Relaxed surfaces of Ag2HgGeTeSe3 (Cm)

Miller indices refer to the conventional cell with roughly a = 8.7 Å, b = 8.4 Å, c = 7.4 Å, beta = 124.4°. A slab's termination, or an adsorbate's site, needn't be the most stable one. Unless it was free, the lattice is the bulk crystal's, which may come from another functional.

A (001) slab (6 Ag, 3 Ge, 3 Hg, 9 Se and 3 Te atoms), relaxed in r2SCAN with the first 14 atoms held:
24
Lattice="6.0325 0 0 -0.1225 6.0313 0 0 0 32.763" pbc="T T F"
Se 2.982 2.989 11.534
Te 0.17 5.744 11.796
Ag 1.598 1.649 13.321
Ag 4.294 4.4 13.321
Se 3.17 0.119 14.818
Se 5.855 2.86 14.818
Ge 4.611 1.393 16.251
Hg 1.542 4.4 16.31
Se 5.984 0.048 17.655
Te 3.172 2.803 17.917
Ag 1.263 1.459 19.442
Ag 4.477 4.739 19.442
Se 0.017 3.209 20.939
Se 2.702 5.95 20.939
Ag 4.583 4.364 8.405
Se 0.45 2.83 8.638
Se 2.671 5.887 8.654
Hg 4.677 1.278 10.099
Ge 1.591 4.323 10.13
Ge 1.457 4.476 22.352
Hg 4.531 1.463 22.513
Se 2.519 2.898 23.796
Te 0.403 0.052 24.088
Ag 4.364 4.413 24.285

A (001) slab (6 Ag, 3 Ge, 3 Hg, 9 Se and 3 Te atoms), relaxed in r2SCAN with the first 12 atoms held:
24
Lattice="6.0325 0 0 -0.1225 6.0313 0 0 0 31.2378" pbc="T T F"
Se 2.982 2.989 11.534
Te 0.17 5.744 11.796
Ag 1.598 1.649 13.321
Ag 4.294 4.4 13.321
Se 3.17 0.119 14.818
Se 5.855 2.86 14.818
Ge 4.611 1.393 16.251
Hg 1.542 4.4 16.31
Se 5.984 0.048 17.655
Te 3.172 2.803 17.917
Ag 1.263 1.459 19.442
Ag 4.477 4.739 19.442
Ag 1.065 0.903 7.587
Ag 5.029 4.948 7.587
Se 0.161 2.984 8.602
Se 2.93 5.809 8.602
Ge 1.621 4.323 10.087
Hg 4.674 1.331 10.269
Se -0.005 3.192 20.884
Se 2.719 5.971 20.884
Ge 1.45 4.491 22.283
Hg 4.451 1.55 22.636
Se 2.75 3.217 23.769
Te 0.029 5.883 23.957

A (110) slab (12 Ag, 6 Ge, 6 Hg, 18 Se and 6 Te atoms), relaxed in r2SCAN with the first 22 atoms held:
48
Lattice="7.4248 0 0 -2.5473 11.0352 0 0 0 30.7087" pbc="T T F"
Se 4.969 4.717 11.705
Se -0.017 10.235 11.705
Hg 6.283 2.49 12.636
Hg 1.297 8.008 12.636
Te 1.475 3.116 13.38
Te 3.914 8.633 13.38
Ag 2.493 0.579 13.931
Ag 4.932 6.096 13.931
Se 4.969 1.192 14.671
Se -0.017 6.709 14.671
Ge 1.243 4.792 15.373
Ge 3.682 10.31 15.373
Se 3.488 5.3 15.976
Se -1.498 10.818 15.976
Ag 4.932 3.149 16.411
Ag -0.054 8.666 16.411
Se -0.017 3.773 17.141
Se 2.421 9.291 17.141
Hg 1.297 1.546 18.072
Hg 3.736 7.064 18.072
Te 3.914 2.172 18.816
Te -1.072 7.689 18.816
Te 6.369 4.38 7.688
Te 1.478 10.032 7.689
Hg -0.771 8.801 8.313
Se 2.673 2.245 9.046
Ag 2.073 7.739 8.961
Ag 0.119 2.394 9.091
Se 4.76 7.551 9.327
Ge -1.233 5.586 9.853
Ge 3.756 0.406 9.98
Se 6.062 0.768 10.526
Se 0.992 6.189 10.638
Ag 2.492 3.993 10.919
Ag 4.923 9.639 10.985
Ag -0.337 5.027 19.469
Ag 2.332 10.615 19.462
Se -0.012 0.28 20.042
Se 2.296 5.76 19.994
Ge 3.687 3.939 20.725
Ge -1.418 9.314 20.849
Ag 0.036 2.559 21.296
Ag 3.231 7.514 21.507
Se 0.958 9.541 21.477
Se 5.768 4.46 21.646
Hg 3.051 0.823 22.195
Se 2.336 3.148 22.587
Se 4.933 8.757 22.794

A (11-1) slab (12 Ag, 6 Ge, 6 Hg, 18 Se and 6 Te atoms), relaxed in r2SCAN with the first 22 atoms held:
48
Lattice="7.4367 0 0 -2.7656 11.1241 0 0 0 30.5524" pbc="T T F"
Se 3.507 1.894 11.692
Se -1.594 7.456 11.692
Hg 2.365 4.232 12.584
Hg 4.701 9.794 12.584
Se -0.169 3.432 13.287
Se 2.167 8.994 13.287
Ag 3.885 0.235 13.694
Ag -1.216 5.797 13.694
Te 3.655 5.458 14.734
Te -1.446 11.02 14.734
Ge -0.08 2.045 15.243
Ge 2.256 7.607 15.243
Se 5.09 1.434 15.734
Se -0.012 6.996 15.734
Ag 3.613 3.406 16.622
Ag -1.488 8.968 16.622
Se 1.049 3.06 17.076
Se 3.384 8.622 17.076
Hg -0.093 5.397 17.968
Hg 2.242 10.959 17.968
Se 4.809 4.597 18.671
Se -0.292 10.159 18.671
Se 2.139 2.341 7.893
Se 4.375 7.604 7.867
Hg -0.864 8.708 8.273
Te 5.777 4.261 8.885
Ag 3.902 9.818 9.008
Ag 1.004 4.273 9.143
Te 1.126 10.196 9.117
Ge 2.302 1.127 9.789
Ge 4.634 6.275 9.943
Se 2.325 6.001 10.531
Se 0.086 0.46 10.56
Ag 6 2.648 11.049
Ag 0.87 8.198 11.038
Ag 1.706 1.527 19.118
Ag 3.768 6.978 19.129
Te 6.416 1.1 20.016
Te 1.138 6.646 20.114
Ge 4.82 3.11 20.56
Ge -0.195 8.879 20.7
Se 4.833 8.523 21.082
Se 2.738 2.421 21.342
Ag 0.944 4.231 21.405
Ag 2.648 10.388 21.635
Hg 5.318 6.27 21.967
Se 5.977 3.959 22.53
Se 0.601 9.529 22.741

A (111) slab (8 Ag, 4 Ge, 4 Hg, 12 Se and 4 Te atoms), relaxed in r2SCAN with the first 12 atoms held:
32
Lattice="6.0325 0 0 2.9084 10.8616 0 0 0 27.2752" pbc="T T F"
Se 3.056 1.035 11.359
Ag 7.526 9.78 11.727
Te 5.617 7.81 12.229
Hg 7.247 5.585 12.657
Se 5.742 3.299 12.903
Ag 1.281 1.192 13.277
Se 2.806 9.939 13.998
Ge 4.178 8.037 14.4
Se 2.934 6.017 14.758
Ag 4.495 3.901 15.126
Te 2.586 1.931 15.628
Hg 7.125 10.568 16.056
Se 5.796 10.568 7.249
Se 6.105 6.773 7.645
Ge 6.863 8.841 8.271
Te 5.499 2.679 8.689
Hg 1.484 0.884 9.144
Ag 7.084 4.861 9.071
Se 2.738 9.093 9.533
Ag 4.54 7.06 9.72
Se 3.049 5.027 10.655
Ge 4.321 3.03 10.992
Se 5.715 8.213 16.238
Ag 7.701 6.365 17.072
Se 5.934 4.135 17.309
Ge 1.112 2.103 17.791
Ag 3.905 8.169 18.012
Se 2.913 10.838 18.102
Hg 3.876 4.719 18.835
Ag 4.107 1.034 19.204
Te 2.402 6.802 19.692
Se 2.252 2.516 19.811
